Relaxed structures from a DFT study of the hcp Ru(10-10) / 6.9 F atoms per nm² / hcp Ru(10-10) junction

They can include metastable forms and reference structures, such as a clean host or a free molecule. Learned potentials proposed many of the starting structures, and made any amorphous part.

The stack (F4Ru97), relaxed in r2SCAN under constraints:
101
Lattice="6.8862 0 0 3.1517 8.3691 0 0 0 36" pbc="T T F"
Ru 5.824 0.837 6.5
Ru 3.7 2.511 6.5
Ru 1.576 4.185 6.5
Ru 6.338 5.858 6.5
Ru 4.214 7.532 6.5
Ru 3.443 0 7.281
Ru 1.319 1.674 7.281
Ru 6.081 3.348 7.281
Ru 3.957 5.021 7.281
Ru 8.719 6.695 7.281
Ru 0 0 8.842
Ru 4.762 1.674 8.842
Ru 2.638 3.348 8.842
Ru 7.4 5.021 8.842
Ru 5.276 6.695 8.842
Ru 2.381 0.837 9.623
Ru 7.143 2.511 9.623
Ru 5.019 4.185 9.623
Ru 2.895 5.858 9.623
Ru 7.657 7.532 9.623
Ru 5.832 0.829 11.194
Ru 3.728 2.507 11.184
Ru 1.579 4.192 11.191
Ru 6.33 5.853 11.193
Ru 4.192 7.528 11.206
Ru 1.347 1.684 11.966
Ru 6.099 3.352 11.998
Ru 3.951 5.02 11.984
Ru 8.697 6.685 12.013
Ru 6.587 8.35 11.991
Ru 6.862 0.009 13.438
Ru 4.731 1.69 13.473
Ru 2.631 3.384 13.547
Ru 7.395 5.019 13.571
Ru 5.284 6.662 13.559
Ru 2.413 0.86 14.191
Ru 7.13 2.537 14.281
Ru 7.627 7.538 14.322
Ru 4.998 4.155 14.362
Ru 2.903 5.865 14.354
F 6.834 0.663 15.387
Ru 3.668 2.501 15.92
Ru 1.633 4.154 15.912
Ru 6.3 5.831 15.934
Ru 4.285 7.398 16.02
F 4.725 0.178 16.25
F 2.376 0.76 16.361
Ru 6.052 3.369 16.616
Ru 3.964 4.962 16.709
Ru 8.704 6.642 16.736
F 7.285 1.747 17.213
Ru 4.742 1.666 18.309
Ru 2.673 3.307 18.289
Ru 7.417 4.965 18.264
Ru 5.282 6.616 18.274
Ru 3.174 8.253 18.361
Ru 2.429 0.762 19.123
Ru 5.021 4.145 19.072
Ru 2.898 5.797 19.066
Ru 7.672 7.472 19.092
Ru 7.161 2.45 19.161
Ru 3.735 2.459 20.616
Ru 1.584 4.142 20.635
Ru 6.354 5.797 20.641
Ru 4.21 7.461 20.623
Ru 5.823 0.779 20.665
Ru 1.343 1.62 21.391
Ru 6.106 3.289 21.402
Ru 3.973 4.961 21.416
Ru 8.715 6.647 21.405
Ru 6.583 8.323 21.404
Ru 4.77 1.624 22.977
Ru 2.647 3.293 22.982
Ru 7.41 4.965 22.976
Ru 5.287 6.638 22.983
Ru 3.166 8.31 22.973
Ru 2.392 0.779 23.77
Ru 7.154 2.453 23.764
Ru 5.024 4.133 23.773
Ru 2.904 5.804 23.76
Ru 7.671 7.476 23.764
Ru 5.835 0.782 25.325
Ru 3.711 2.455 25.325
Ru 1.587 4.129 25.325
Ru 6.349 5.803 25.325
Ru 4.224 7.477 25.325
Ru 1.33 1.618 26.105
Ru 6.092 3.292 26.105
Ru 3.968 4.966 26.105
Ru 8.73 6.64 26.105
Ru 6.606 8.314 26.105
Ru 4.773 1.618 27.667
Ru 2.649 3.292 27.667
Ru 7.411 4.966 27.667
Ru 5.287 6.64 27.667
Ru 3.162 8.314 27.667
Ru 2.392 0.782 28.447
Ru 7.154 2.455 28.447
Ru 5.03 4.129 28.447
Ru 2.906 5.803 28.447
Ru 7.668 7.477 28.447

The stack (F4Ru97), relaxed in r2SCAN under constraints:
101
Lattice="6.8862 0 0 3.1517 8.3691 0 0 0 36" pbc="T T F"
Ru 5.824 0.837 6.5
Ru 3.7 2.511 6.5
Ru 1.576 4.185 6.5
Ru 6.338 5.858 6.5
Ru 4.214 7.532 6.5
Ru 3.443 0 7.281
Ru 1.319 1.674 7.281
Ru 6.081 3.348 7.281
Ru 3.957 5.021 7.281
Ru 8.719 6.695 7.281
Ru 0 0 8.842
Ru 4.762 1.674 8.842
Ru 2.638 3.348 8.842
Ru 7.4 5.021 8.842
Ru 5.276 6.695 8.842
Ru 2.381 0.837 9.623
Ru 7.143 2.511 9.623
Ru 5.019 4.185 9.623
Ru 2.895 5.858 9.623
Ru 7.657 7.532 9.623
Ru 5.818 0.842 11.183
Ru 3.685 2.516 11.203
Ru 8.45 4.181 11.217
Ru 6.362 5.847 11.199
Ru 4.23 7.524 11.196
Ru 3.97 5.024 11.94
Ru 3.44 0.003 11.966
Ru 1.319 1.659 11.972
Ru 6.056 3.343 11.996
Ru 8.735 6.711 11.986
Ru 0.008 0.005 13.549
Ru 4.767 1.658 13.542
Ru 2.629 3.352 13.456
Ru 7.361 5.042 13.496
Ru 5.27 6.699 13.523
Ru 2.878 5.924 14.248
Ru 2.374 0.837 14.347
Ru 7.116 2.499 14.318
Ru 5.052 4.132 14.3
Ru 7.66 7.555 14.335
F 2.515 4.061 15.396
Ru 5.829 0.841 15.893
Ru 4.243 7.525 15.862
Ru 3.744 2.432 15.983
F 7.406 5.043 16.218
F 5.052 5.616 16.36
Ru 8.66 6.77 16.576
Ru 1.275 1.644 16.684
Ru 6.123 3.307 16.672
Ru 6.641 8.342 16.663
F 2.947 5.139 17.224
Ru 4.793 1.647 18.245
Ru 2.655 3.262 18.327
Ru 5.318 6.639 18.285
Ru 3.154 8.308 18.254
Ru 7.376 4.939 18.415
Ru 2.397 0.78 19.044
Ru 7.162 2.419 19.073
Ru 5.057 4.114 19.139
Ru 7.658 7.508 19.059
Ru 2.928 5.792 19.177
Ru 5.841 0.779 20.621
Ru 3.694 2.448 20.611
Ru 1.562 4.118 20.643
Ru 6.356 5.818 20.62
Ru 4.242 7.483 20.598
Ru 1.325 1.611 21.407
Ru 6.068 3.291 21.411
Ru 3.963 4.97 21.41
Ru 8.749 6.643 21.394
Ru 6.613 8.316 21.404
Ru 4.772 1.613 22.976
Ru 2.654 3.283 22.981
Ru 7.41 4.969 22.975
Ru 5.284 6.644 22.983
Ru 3.157 8.313 22.972
Ru 2.39 0.78 23.757
Ru 7.156 2.454 23.757
Ru 5.035 4.125 23.765
Ru 2.903 5.801 23.762
Ru 7.66 7.48 23.767
Ru 5.834 0.781 25.321
Ru 3.71 2.455 25.321
Ru 1.586 4.128 25.321
Ru 6.348 5.802 25.321
Ru 4.224 7.476 25.321
Ru 1.329 1.618 26.102
Ru 6.091 3.292 26.102
Ru 3.967 4.965 26.102
Ru 8.729 6.639 26.102
Ru 6.605 8.313 26.102
Ru 4.772 1.618 27.663
Ru 2.648 3.292 27.663
Ru 7.41 4.965 27.663
Ru 5.286 6.639 27.663
Ru 3.162 8.313 27.663
Ru 2.391 0.781 28.444
Ru 7.153 2.455 28.444
Ru 5.029 4.128 28.444
Ru 2.905 5.802 28.444
Ru 7.667 7.476 28.444

The stack (F4Ru97), relaxed in r2SCAN under constraints:
101
Lattice="6.8862 0 0 3.1517 8.3691 0 0 0 36" pbc="T T F"
Ru 5.824 0.837 6.5
Ru 3.7 2.511 6.5
Ru 1.576 4.185 6.5
Ru 6.338 5.858 6.5
Ru 4.214 7.532 6.5
Ru 3.443 0 7.281
Ru 1.319 1.674 7.281
Ru 6.081 3.348 7.281
Ru 3.957 5.021 7.281
Ru 8.719 6.695 7.281
Ru 0 0 8.842
Ru 4.762 1.674 8.842
Ru 2.638 3.348 8.842
Ru 7.4 5.021 8.842
Ru 5.276 6.695 8.842
Ru 2.381 0.837 9.623
Ru 7.143 2.511 9.623
Ru 5.019 4.185 9.623
Ru 2.895 5.858 9.623
Ru 7.657 7.532 9.623
Ru 5.848 0.836 11.194
Ru 3.703 2.522 11.19
Ru 8.458 4.179 11.192
Ru 6.316 5.857 11.204
Ru 4.217 7.529 11.188
Ru 3.447 0.013 11.986
Ru 1.334 1.674 11.996
Ru 6.082 3.347 11.984
Ru 3.937 5.021 12.004
Ru 8.716 6.679 11.993
Ru 6.879 0.009 13.483
Ru 4.756 1.703 13.54
Ru 5.289 6.678 13.486
Ru 2.639 3.344 13.558
Ru 7.404 4.989 13.562
Ru 7.671 7.549 14.178
Ru 2.392 0.823 14.273
Ru 7.125 2.482 14.345
Ru 5.026 4.195 14.331
Ru 2.904 5.872 14.308
Ru 5.801 0.865 15.885
Ru 3.752 2.526 15.886
Ru 8.414 4.159 15.929
Ru 6.33 5.76 15.949
F 5.141 8.145 15.994
F 3.192 6.856 16.19
F 7.793 7.243 16.209
Ru 1.29 1.677 16.691
Ru 6.09 3.316 16.689
Ru 3.954 4.99 16.722
F 3.554 0.186 17.565
Ru 4.812 1.699 18.27
Ru 2.633 3.323 18.253
Ru 7.392 4.941 18.277
Ru 10.018 8.35 18.281
Ru 5.27 6.578 18.354
Ru 2.302 0.801 19.138
Ru 7.15 2.462 19.063
Ru 4.996 4.131 19.075
Ru 2.892 5.828 19.086
Ru 7.675 7.428 19.16
Ru 5.834 0.786 20.613
Ru 3.688 2.471 20.644
Ru 1.566 4.124 20.631
Ru 6.311 5.785 20.628
Ru 4.193 7.487 20.661
Ru 1.319 1.618 21.404
Ru 6.069 3.291 21.417
Ru 3.936 4.979 21.4
Ru 8.69 6.65 21.409
Ru 6.598 8.318 21.41
Ru 4.752 1.627 22.98
Ru 2.626 3.299 22.969
Ru 7.392 4.969 22.982
Ru 5.263 6.64 22.976
Ru 3.137 8.323 22.975
Ru 2.37 0.786 23.76
Ru 7.127 2.463 23.774
Ru 5.006 4.135 23.76
Ru 2.889 5.805 23.775
Ru 7.644 7.481 23.764
Ru 5.813 0.786 25.326
Ru 3.689 2.46 25.326
Ru 1.564 4.134 25.326
Ru 6.327 5.808 25.326
Ru 4.202 7.481 25.326
Ru 1.308 1.623 26.106
Ru 6.07 3.297 26.106
Ru 3.945 4.971 26.106
Ru 8.708 6.644 26.106
Ru 6.583 8.318 26.106
Ru 4.751 1.623 27.668
Ru 2.627 3.297 27.668
Ru 7.389 4.971 27.668
Ru 5.264 6.644 27.668
Ru 3.14 8.318 27.668
Ru 2.37 0.786 28.448
Ru 7.132 2.46 28.448
Ru 5.008 4.134 28.448
Ru 2.883 5.808 28.448
Ru 7.646 7.481 28.448

The stack (F4Ru96), relaxed in r2SCAN under constraints:
100
Lattice="6.8862 0 0 3.1517 8.3691 0 0 0 36" pbc="T T F"
Ru 5.824 0.837 6.5
Ru 3.7 2.511 6.5
Ru 1.576 4.185 6.5
Ru 6.338 5.858 6.5
Ru 4.214 7.532 6.5
Ru 3.443 0 7.281
Ru 1.319 1.674 7.281
Ru 6.081 3.348 7.281
Ru 3.957 5.021 7.281
Ru 8.719 6.695 7.281
Ru 0 0 8.842
Ru 4.762 1.674 8.842
Ru 2.638 3.348 8.842
Ru 7.4 5.021 8.842
Ru 5.276 6.695 8.842
Ru 2.381 0.837 9.623
Ru 7.143 2.511 9.623
Ru 5.019 4.185 9.623
Ru 2.895 5.858 9.623
Ru 7.657 7.532 9.623
Ru 5.822 0.825 11.186
Ru 3.679 2.514 11.192
Ru 8.454 4.195 11.219
Ru 6.365 5.853 11.205
Ru 4.229 7.521 11.203
Ru 3.443 0 11.975
Ru 1.308 1.672 11.982
Ru 6.066 3.338 11.994
Ru 3.973 5.023 11.992
Ru 8.743 6.699 11.989
Ru 4.767 1.648 13.531
Ru 2.649 3.34 13.48
Ru 7.385 5.052 13.492
Ru 5.271 6.707 13.549
Ru 3.161 8.367 13.536
Ru 7.131 2.521 14.246
Ru 4.987 4.142 14.234
Ru 2.399 0.831 14.319
Ru 2.904 5.852 14.306
Ru 7.645 7.577 14.308
Ru 5.809 0.825 15.876
Ru 3.786 2.509 15.916
Ru 4.255 7.542 15.906
F 7.453 3.384 16.053
F 2.625 4.792 16.166
F 5.017 4.168 16.321
F 7.025 5.605 16.252
Ru 3.49 0.059 16.623
Ru 8.726 6.739 16.638
Ru 1.348 1.637 16.68
Ru 6.89 0.034 18.219
Ru 4.785 1.695 18.209
Ru 2.656 3.354 18.23
Ru 5.261 6.749 18.204
Ru 7.417 5.102 18.285
Ru 2.378 0.864 18.974
Ru 7.157 2.536 18.995
Ru 5.028 4.227 18.998
Ru 2.896 5.887 19.014
Ru 7.658 7.594 18.989
Ru 3.694 2.539 20.518
Ru 8.461 4.221 20.534
Ru 6.369 5.896 20.537
Ru 4.245 7.554 20.523
Ru 5.83 0.872 20.552
Ru 3.46 0.036 21.328
Ru 1.321 1.716 21.302
Ru 6.068 3.387 21.301
Ru 3.981 5.047 21.293
Ru 8.749 6.73 21.309
Ru 0.015 0.035 22.88
Ru 4.777 1.709 22.887
Ru 2.655 3.375 22.884
Ru 7.411 5.056 22.874
Ru 5.284 6.73 22.886
Ru 2.394 0.869 23.665
Ru 7.158 2.546 23.666
Ru 5.033 4.216 23.67
Ru 2.906 5.89 23.666
Ru 7.669 7.565 23.663
Ru 5.836 0.87 25.226
Ru 3.712 2.544 25.226
Ru 1.588 4.218 25.226
Ru 6.35 5.892 25.226
Ru 4.226 7.566 25.226
Ru 3.455 0.033 26.007
Ru 1.331 1.707 26.007
Ru 6.093 3.381 26.007
Ru 3.969 5.055 26.007
Ru 8.731 6.729 26.007
Ru 0.012 0.033 27.568
Ru 4.774 1.707 27.568
Ru 2.65 3.381 27.568
Ru 7.412 5.055 27.568
Ru 5.288 6.729 27.568
Ru 2.393 0.87 28.349
Ru 7.155 2.544 28.349
Ru 5.031 4.218 28.349
Ru 2.907 5.892 28.349
Ru 7.669 7.566 28.349

The stack (F4Ru97), relaxed in r2SCAN under constraints:
101
Lattice="6.8862 0 0 3.1517 8.3691 0 0 0 36" pbc="T T F"
Ru 5.824 0.837 6.5
Ru 3.7 2.511 6.5
Ru 1.576 4.185 6.5
Ru 6.338 5.858 6.5
Ru 4.214 7.532 6.5
Ru 3.443 0 7.281
Ru 1.319 1.674 7.281
Ru 6.081 3.348 7.281
Ru 3.957 5.021 7.281
Ru 8.719 6.695 7.281
Ru 0 0 8.842
Ru 4.762 1.674 8.842
Ru 2.638 3.348 8.842
Ru 7.4 5.021 8.842
Ru 5.276 6.695 8.842
Ru 2.381 0.837 9.623
Ru 7.143 2.511 9.623
Ru 5.019 4.185 9.623
Ru 2.895 5.858 9.623
Ru 7.657 7.532 9.623
Ru 5.825 0.838 11.18
Ru 3.713 2.503 11.203
Ru 8.454 4.186 11.179
Ru 6.344 5.858 11.178
Ru 4.201 7.539 11.205
Ru 1.328 1.68 11.97
Ru 6.085 3.364 11.973
Ru 3.958 5.023 11.986
Ru 8.714 6.684 11.972
Ru 6.59 8.362 11.968
Ru 4.718 1.725 13.492
Ru 7.401 5.018 13.543
Ru 5.275 6.71 13.547
Ru 3.208 8.339 13.491
Ru 2.64 3.332 13.553
Ru 2.377 0.834 14.299
Ru 7.166 2.562 14.316
Ru 5.026 4.191 14.335
Ru 2.885 5.844 14.33
Ru 7.618 7.46 14.337
F 5.713 0.693 15.074
Ru 3.546 2.563 15.838
Ru 4.351 7.46 15.839
Ru 1.574 4.156 15.916
Ru 6.322 5.866 15.927
Ru 1.296 1.725 16.747
Ru 6.129 3.396 16.715
Ru 3.951 5.013 16.75
Ru 8.658 6.618 16.732
Ru 6.591 8.299 16.769
F 6.769 0.062 17.016
F 4.882 1.613 17.009
Ru 2.593 3.324 18.281
Ru 7.391 5.006 18.292
Ru 5.3 6.692 18.286
F 5.803 0.821 18.833
Ru 2.368 0.824 19.09
Ru 7.158 2.539 19.068
Ru 5.018 4.186 19.069
Ru 2.874 5.826 19.072
Ru 7.621 7.472 19.07
Ru 3.683 2.481 20.637
Ru 8.441 4.158 20.636
Ru 6.336 5.852 20.636
Ru 4.207 7.53 20.639
Ru 5.814 0.822 20.82
Ru 1.323 1.658 21.429
Ru 6.058 3.36 21.428
Ru 3.946 5.005 21.41
Ru 8.719 6.652 21.43
Ru 6.567 8.355 21.428
Ru 4.748 1.66 22.986
Ru 2.64 3.323 22.968
Ru 7.389 5.006 22.987
Ru 5.252 6.688 22.968
Ru 10.03 8.352 22.987
Ru 2.37 0.821 23.782
Ru 7.142 2.505 23.778
Ru 5.01 4.173 23.774
Ru 2.881 5.838 23.774
Ru 7.635 7.507 23.777
Ru 5.813 0.821 25.343
Ru 3.689 2.495 25.343
Ru 8.451 4.169 25.343
Ru 6.326 5.842 25.343
Ru 4.202 7.516 25.343
Ru 1.308 1.658 26.124
Ru 6.07 3.332 26.124
Ru 3.945 5.005 26.124
Ru 8.708 6.679 26.124
Ru 6.583 8.353 26.124
Ru 4.751 1.658 27.685
Ru 2.626 3.332 27.685
Ru 7.389 5.005 27.685
Ru 5.264 6.679 27.685
Ru 10.026 8.353 27.685
Ru 2.37 0.821 28.466
Ru 7.132 2.495 28.466
Ru 5.008 4.169 28.466
Ru 2.883 5.842 28.466
Ru 7.645 7.516 28.466

The stack (F4Ru97), relaxed in r2SCAN under constraints:
101
Lattice="6.8862 0 0 3.1517 8.3691 0 0 0 36" pbc="T T F"
Ru 5.824 0.837 6.5
Ru 3.7 2.511 6.5
Ru 1.576 4.185 6.5
Ru 6.338 5.858 6.5
Ru 4.214 7.532 6.5
Ru 3.443 0 7.281
Ru 1.319 1.674 7.281
Ru 6.081 3.348 7.281
Ru 3.957 5.021 7.281
Ru 8.719 6.695 7.281
Ru 0 0 8.842
Ru 4.762 1.674 8.842
Ru 2.638 3.348 8.842
Ru 7.4 5.021 8.842
Ru 5.276 6.695 8.842
Ru 2.381 0.837 9.623
Ru 7.143 2.511 9.623
Ru 5.019 4.185 9.623
Ru 2.895 5.858 9.623
Ru 7.657 7.532 9.623
Ru 5.834 0.847 11.189
Ru 3.702 2.515 11.192
Ru 8.46 4.18 11.192
Ru 6.328 5.848 11.189
Ru 4.214 7.532 11.185
Ru 3.44 0.001 11.979
Ru 1.332 1.665 11.998
Ru 6.081 3.348 11.979
Ru 3.944 5.03 11.998
Ru 8.722 6.693 11.98
Ru 4.75 1.702 13.536
Ru 7.411 4.993 13.538
Ru 5.26 6.695 13.538
Ru 3.168 8.367 13.538
Ru 2.637 3.348 13.557
Ru 7.657 7.533 14.147
Ru 2.377 0.823 14.328
Ru 7.133 2.501 14.33
Ru 5.028 4.194 14.33
Ru 2.9 5.872 14.33
Ru 5.848 0.88 15.896
Ru 3.708 2.527 15.895
Ru 8.451 4.167 15.897
Ru 6.311 5.813 15.899
Ru 4.215 7.529 15.876
F 7.66 7.529 16.134
Ru 1.283 1.66 16.68
Ru 6.078 3.346 16.675
Ru 3.989 5.028 16.686
F 8.59 6.743 17.957
F 6.702 8.293 17.951
Ru 6.877 0.054 18.198
Ru 4.811 1.735 18.234
Ru 2.632 3.339 18.217
Ru 5.286 6.628 18.22
Ru 7.34 4.957 18.252
Ru 7.147 2.486 19.04
Ru 2.231 0.891 19.127
Ru 5.009 4.197 19.051
Ru 3.036 5.788 19.129
F 7.756 7.658 19.893
Ru 5.851 0.892 20.629
Ru 3.697 2.508 20.636
Ru 8.443 4.16 20.632
Ru 6.303 5.79 20.65
Ru 4.205 7.518 20.667
Ru 1.308 1.642 21.419
Ru 6.068 3.334 21.424
Ru 3.943 5.02 21.414
Ru 3.374 0.013 21.476
Ru 8.751 6.627 21.475
Ru 4.755 1.668 22.995
Ru 2.625 3.328 22.981
Ru 7.383 4.987 22.993
Ru 5.255 6.672 22.997
Ru 10.03 8.359 22.999
Ru 2.381 0.813 23.761
Ru 7.125 2.494 23.788
Ru 5.015 4.166 23.787
Ru 2.869 5.848 23.764
Ru 7.644 7.514 23.787
Ru 5.812 0.82 25.343
Ru 3.688 2.493 25.343
Ru 8.45 4.167 25.343
Ru 6.326 5.841 25.343
Ru 4.202 7.515 25.343
Ru 1.307 1.657 26.124
Ru 6.069 3.33 26.124
Ru 3.945 5.004 26.124
Ru 8.707 6.678 26.124
Ru 6.583 8.352 26.124
Ru 4.75 1.657 27.685
Ru 2.626 3.33 27.685
Ru 7.388 5.004 27.685
Ru 5.264 6.678 27.685
Ru 10.026 8.352 27.685
Ru 2.369 0.82 28.466
Ru 7.131 2.493 28.466
Ru 5.007 4.167 28.466
Ru 2.883 5.841 28.466
Ru 7.645 7.515 28.466

The stack (F4Ru98), relaxed in r2SCAN under constraints:
102
Lattice="6.8862 0 0 3.1517 8.3691 0 0 0 36" pbc="T T F"
Ru 5.824 0.837 6.5
Ru 3.7 2.511 6.5
Ru 1.576 4.185 6.5
Ru 6.338 5.858 6.5
Ru 4.214 7.532 6.5
Ru 3.443 0 7.281
Ru 1.319 1.674 7.281
Ru 6.081 3.348 7.281
Ru 3.957 5.021 7.281
Ru 8.719 6.695 7.281
Ru 0 0 8.842
Ru 4.762 1.674 8.842
Ru 2.638 3.348 8.842
Ru 7.4 5.021 8.842
Ru 5.276 6.695 8.842
Ru 2.381 0.837 9.623
Ru 7.143 2.511 9.623
Ru 5.019 4.185 9.623
Ru 2.895 5.858 9.623
Ru 7.657 7.532 9.623
Ru 5.819 0.844 11.178
Ru 3.696 2.512 11.18
Ru 1.576 4.183 11.191
Ru 6.338 5.851 11.18
Ru 4.218 7.534 11.174
Ru 3.443 -0.001 11.988
Ru 1.315 1.68 11.962
Ru 6.081 3.348 11.965
Ru 3.957 5.014 11.997
Ru 8.717 6.697 11.967
Ru 4.788 1.682 13.539
Ru 2.636 3.335 13.546
Ru 7.394 5.028 13.546
Ru 10.033 8.365 13.537
Ru 5.268 6.702 13.553
Ru 2.403 0.844 14.337
Ru 7.144 2.528 14.326
Ru 2.892 5.836 14.267
Ru 7.646 7.532 14.26
Ru 5.025 4.194 14.363
Ru 5.829 0.871 15.733
Ru 4.219 7.57 15.72
Ru 3.686 2.533 15.922
Ru 1.606 4.114 15.903
Ru 6.305 5.885 15.854
Ru 1.329 1.665 16.6
Ru 3.336 0.039 16.671
Ru 4.027 4.939 16.665
Ru 6.067 3.352 16.768
F 8.179 5.988 16.783
F 3.362 6.824 17.548
F 8.491 8.178 17.541
F 0.522 0.645 18.306
Ru 2.635 3.282 18.321
Ru 4.676 1.695 18.423
Ru 5.366 6.595 18.418
Ru 7.373 4.968 18.489
Ru 2.397 0.749 19.234
Ru 7.096 2.52 19.186
Ru 5.016 4.101 19.167
Ru 2.873 5.763 19.356
Ru 7.635 7.433 19.37
Ru 3.677 2.439 20.726
Ru 5.81 0.798 20.822
Ru 1.558 4.106 20.763
Ru 6.299 5.79 20.752
Ru 4.208 7.471 20.829
Ru 1.308 1.606 21.543
Ru 6.066 3.299 21.542
Ru 3.914 4.951 21.549
Ru 6.586 8.301 21.536
Ru 8.707 6.638 21.552
Ru 4.745 1.62 23.092
Ru 2.621 3.286 23.124
Ru 7.387 4.954 23.127
Ru 5.259 6.635 23.101
Ru 3.136 8.306 23.121
Ru 2.364 0.783 23.909
Ru 7.126 2.45 23.898
Ru 5.007 4.122 23.908
Ru 2.883 5.79 23.911
Ru 7.636 7.469 23.915
Ru 5.807 0.775 25.466
Ru 3.683 2.449 25.466
Ru 1.559 4.123 25.466
Ru 6.321 5.797 25.466
Ru 4.197 7.471 25.466
Ru 1.302 1.612 26.246
Ru 6.064 3.286 26.246
Ru 3.94 4.96 26.246
Ru 8.702 6.634 26.246
Ru 6.578 8.308 26.246
Ru 4.745 1.612 27.808
Ru 2.621 3.286 27.808
Ru 7.383 4.96 27.808
Ru 5.259 6.634 27.808
Ru 3.135 8.308 27.808
Ru 2.364 0.775 28.588
Ru 7.126 2.449 28.588
Ru 5.002 4.123 28.588
Ru 2.878 5.797 28.588
Ru 7.64 7.471 28.588

The stack (F4Ru96), relaxed in r2SCAN under constraints:
100
Lattice="6.8862 0 0 3.1517 8.3691 0 0 0 36" pbc="T T F"
Ru 5.824 0.837 6.5
Ru 3.7 2.511 6.5
Ru 1.576 4.185 6.5
Ru 6.338 5.858 6.5
Ru 4.214 7.532 6.5
Ru 3.443 0 7.281
Ru 1.319 1.674 7.281
Ru 6.081 3.348 7.281
Ru 3.957 5.021 7.281
Ru 8.719 6.695 7.281
Ru 0 0 8.842
Ru 4.762 1.674 8.842
Ru 2.638 3.348 8.842
Ru 7.4 5.021 8.842
Ru 5.276 6.695 8.842
Ru 2.381 0.837 9.623
Ru 7.143 2.511 9.623
Ru 5.019 4.185 9.623
Ru 2.895 5.858 9.623
Ru 7.657 7.532 9.623
Ru 5.827 0.842 11.186
Ru 3.725 2.51 11.198
Ru 8.454 4.192 11.186
Ru 6.332 5.846 11.191
Ru 4.191 7.535 11.191
Ru 1.332 1.69 11.977
Ru 6.102 3.342 12.004
Ru 3.947 5.024 11.978
Ru 8.705 6.693 11.989
Ru 6.592 8.362 11.992
Ru 4.754 1.685 13.497
Ru 7.409 5.012 13.545
Ru 5.281 6.676 13.534
Ru 3.172 8.357 13.471
Ru 2.644 3.364 13.578
Ru 2.401 0.829 14.208
Ru 7.12 2.482 14.343
Ru 5.003 4.172 14.325
Ru 2.911 5.89 14.332
Ru 7.639 7.525 14.264
Ru 3.626 2.585 15.855
Ru 1.596 4.19 15.893
Ru 6.271 5.91 15.891
Ru 4.233 7.524 15.852
F 4.985 0.157 15.971
F 0.616 1.194 16.07
Ru 6.048 3.479 16.622
Ru 3.947 5.049 16.661
Ru 8.704 6.688 16.697
F 2.97 1.005 17.035
F 5.697 1.62 17.66
Ru 2.606 3.385 18.226
Ru 7.413 5.019 18.216
Ru 5.245 6.71 18.223
Ru 3.181 8.297 18.288
Ru 2.434 0.831 19.046
Ru 5.029 4.225 19.011
Ru 2.879 5.832 19.01
Ru 7.632 7.509 19.047
Ru 7.075 2.53 19.059
Ru 4.202 7.546 20.534
Ru 5.805 0.841 20.61
Ru 3.707 2.523 20.567
Ru 8.434 4.175 20.563
Ru 6.329 5.873 20.569
Ru 3.422 0.026 21.329
Ru 1.321 1.682 21.303
Ru 6.068 3.349 21.326
Ru 8.695 6.703 21.327
Ru 3.951 5.036 21.35
Ru 6.877 0.012 22.878
Ru 4.751 1.686 22.91
Ru 2.633 3.347 22.881
Ru 7.387 5.032 22.899
Ru 5.275 6.704 22.912
Ru 2.368 0.843 23.693
Ru 7.136 2.524 23.694
Ru 5.006 4.195 23.688
Ru 2.889 5.867 23.684
Ru 7.65 7.537 23.692
Ru 5.815 0.846 25.249
Ru 3.691 2.52 25.249
Ru 8.453 4.194 25.249
Ru 6.329 5.868 25.249
Ru 4.205 7.542 25.249
Ru 3.434 0.009 26.03
Ru 1.31 1.683 26.03
Ru 6.072 3.357 26.03
Ru 3.948 5.031 26.03
Ru 8.71 6.705 26.03
Ru 6.877 0.009 27.592
Ru 4.753 1.683 27.592
Ru 2.629 3.357 27.592
Ru 7.391 5.031 27.592
Ru 5.267 6.705 27.592
Ru 2.372 0.846 28.372
Ru 7.134 2.52 28.372
Ru 5.01 4.194 28.372
Ru 2.886 5.868 28.372
Ru 7.648 7.542 28.372
